Relaxed structures: YOBr on Bi2Te2S

In the stack, the two sheets are strained by up to about 3% to share a cell.

The stack (Bi22Br24O24S11Te22Y24), relaxed in r2SCAN+rVV10:
127
Lattice="11.3407 0 0 0.3968 15.2802 0 0 0 30.2614" pbc="T T F"
Te 11.336 0.025 7.012
Te 7.25 1.414 7.012
Te 3.161 2.802 7.012
Te 10.414 4.193 7.013
Te 6.327 5.581 7.013
Te 2.237 6.97 7.012
Te 9.49 8.359 7.013
Te 5.402 9.747 7.012
Te 1.314 11.136 7.013
Te 8.569 12.527 7.011
Te 4.48 13.914 7.013
Bi 2.42 0.458 8.784
Bi 9.67 1.843 8.782
Bi 5.583 3.235 8.784
Bi 1.497 4.624 8.781
Bi 8.748 6.014 8.782
Bi 4.662 7.405 8.782
Bi 0.575 8.793 8.781
Bi 7.827 10.183 8.783
Bi 3.74 11.571 8.784
Bi 10.992 12.96 8.783
Bi 6.902 14.347 8.785
S 4.838 0.92 10.52
S 0.753 2.313 10.527
S 7.998 3.705 10.524
S 3.92 5.087 10.526
S 11.169 6.477 10.53
S 7.077 7.875 10.521
S 2.986 9.258 10.524
S 10.241 10.65 10.521
S 6.148 12.043 10.524
S 2.069 13.427 10.526
S 9.325 14.822 10.523
Bi 0.001 0.007 12.272
Bi 7.253 1.395 12.271
Bi 3.164 2.783 12.277
Bi 10.421 4.171 12.264
Bi 6.327 5.559 12.267
Bi 2.243 6.949 12.266
Bi 9.497 8.336 12.252
Bi 5.403 9.728 12.264
Bi 1.321 11.118 12.265
Bi 8.571 12.509 12.26
Bi 4.482 13.898 12.274
Te 9.676 1.823 14.042
Te 5.595 3.223 14.049
Te 1.508 4.599 14.046
Te 8.764 5.996 14.023
Te 4.671 7.392 14.041
Te 0.578 8.761 14.026
Te 7.826 10.168 14.017
Te 3.738 11.552 14.045
Te 10.983 12.931 14.033
Te 6.901 14.335 14.042
Te 2.421 0.436 14.057
Br 0.361 2.084 17.66
Br 4.134 2.076 17.667
Br 7.911 2.08 17.665
Br 0.446 5.914 17.665
Br 4.231 5.887 17.671
Br 8.002 5.898 17.696
Br 0.557 9.74 17.69
Br 4.341 9.714 17.663
Br 8.126 9.706 17.702
Br 0.671 13.55 17.683
Br 4.442 13.542 17.66
Br 8.23 13.529 17.67
Y 2.2 0.171 19.327
Y 5.979 0.171 19.328
Y 9.761 0.171 19.329
Y 2.3 3.989 19.328
Y 6.078 3.99 19.33
Y 9.859 3.99 19.33
Y 2.398 7.81 19.331
Y 6.178 7.81 19.334
Y 9.958 7.811 19.336
Y 2.497 11.632 19.331
Y 6.277 11.631 19.331
Y 10.059 11.631 19.335
O 0.31 0.172 20.476
O 4.09 0.17 20.476
O 7.869 0.17 20.475
O 2.249 2.081 20.463
O 6.028 2.08 20.464
O 9.809 2.08 20.463
O 0.409 3.99 20.475
O 4.187 3.989 20.477
O 7.969 3.989 20.478
O 2.347 5.9 20.463
O 6.126 5.9 20.467
O 9.909 5.9 20.466
O 0.509 7.811 20.478
O 4.287 7.81 20.477
O 8.067 7.81 20.482
O 2.449 9.721 20.464
O 6.226 9.721 20.465
O 10.009 9.721 20.47
O 0.608 11.632 20.48
O 4.387 11.631 20.476
O 8.166 11.631 20.478
O 2.548 13.542 20.465
O 6.327 13.541 20.463
O 10.107 13.542 20.466
Y 0.36 2.08 21.611
Y 4.139 2.08 21.611
Y 7.919 2.08 21.611
Y 0.459 5.9 21.612
Y 4.238 5.899 21.612
Y 8.018 5.899 21.612
Y 0.559 9.721 21.613
Y 4.338 9.721 21.612
Y 8.117 9.721 21.613
Y 0.658 13.542 21.612
Y 4.437 13.541 21.611
Y 8.217 13.541 21.611
Br 2.201 0.171 23.273
Br 5.981 0.17 23.272
Br 9.761 0.171 23.272
Br 2.3 3.991 23.273
Br 6.08 3.99 23.273
Br 9.861 3.99 23.272
Br 2.399 7.81 23.273
Br 6.179 7.811 23.273
Br 9.96 7.81 23.273
Br 2.499 11.631 23.273
Br 6.279 11.631 23.273
Br 10.059 11.631 23.273
